Relaxed structures: Lu2O2Se

In Lu2O2Se, every Se atom was replaced by S or Te. Each began in the structure of Lu2O2Se, and the atoms and the lattice relaxed within its symmetry.

Lu2O2Se (P-3m1), relaxed in TM (VASP):
{"group": "P-3m1", "cell": {"a": 3.741, "c": 6.703}, "sites": [["Lu", "2d", "1/3", "2/3", 0.7117], ["O", "2d", "1/3", "2/3", 0.3733], ["Se", "1a", 0, 0, 0]]}

Lu2O2S (P-3m1), relaxed in TM (VASP):
{"group": "P-3m1", "cell": {"a": 3.697, "c": 6.489}, "sites": [["Lu", "2d", "1/3", "2/3", 0.7199], ["O", "2d", "1/3", "2/3", 0.3698], ["S", "1a", 0, 0, 0]]}

Lu2O2Te (P-3m1), relaxed in PBEsol (our DFT code):
{"group": "P-3m1", "cell": {"a": 3.783, "c": 7.025}, "sites": [["Lu", "2d", "1/3", "2/3", 0.6946], ["O", "2d", "1/3", "2/3", 0.3797], ["Te", "1a", 0, 0, 0]]}

Lu2O2Te (P-3m1), held on the lattice of Lu2O2Se, relaxed in r2SCAN (our DFT code):
{"group": "P-3m1", "cell": {"a": 3.742, "c": 6.68}, "sites": [["Lu", "2d", "1/3", "2/3", 0.6982], ["O", "2d", "1/3", "2/3", 0.376], ["Te", "1a", 0, 0, 0]]}

Lu2O2Te (P-3m1), held on the lattice of Lu2O2Se, relaxed in PBEsol (our DFT code):
{"group": "P-3m1", "cell": {"a": 3.716, "c": 6.639}, "sites": [["Lu", "2d", "1/3", "2/3", 0.6986], ["O", "2d", "1/3", "2/3", 0.375], ["Te", "1a", 0, 0, 0]]}

Lu2O2Te (P-3m1), held on the lattice of Lu2O2Se, relaxed in TM (VASP):
{"group": "P-3m1", "cell": {"a": 3.741, "c": 6.705}, "sites": [["Lu", "2d", "1/3", "2/3", 0.6996], ["O", "2d", "1/3", "2/3", 0.3747], ["Te", "1a", 0, 0, 0]]}
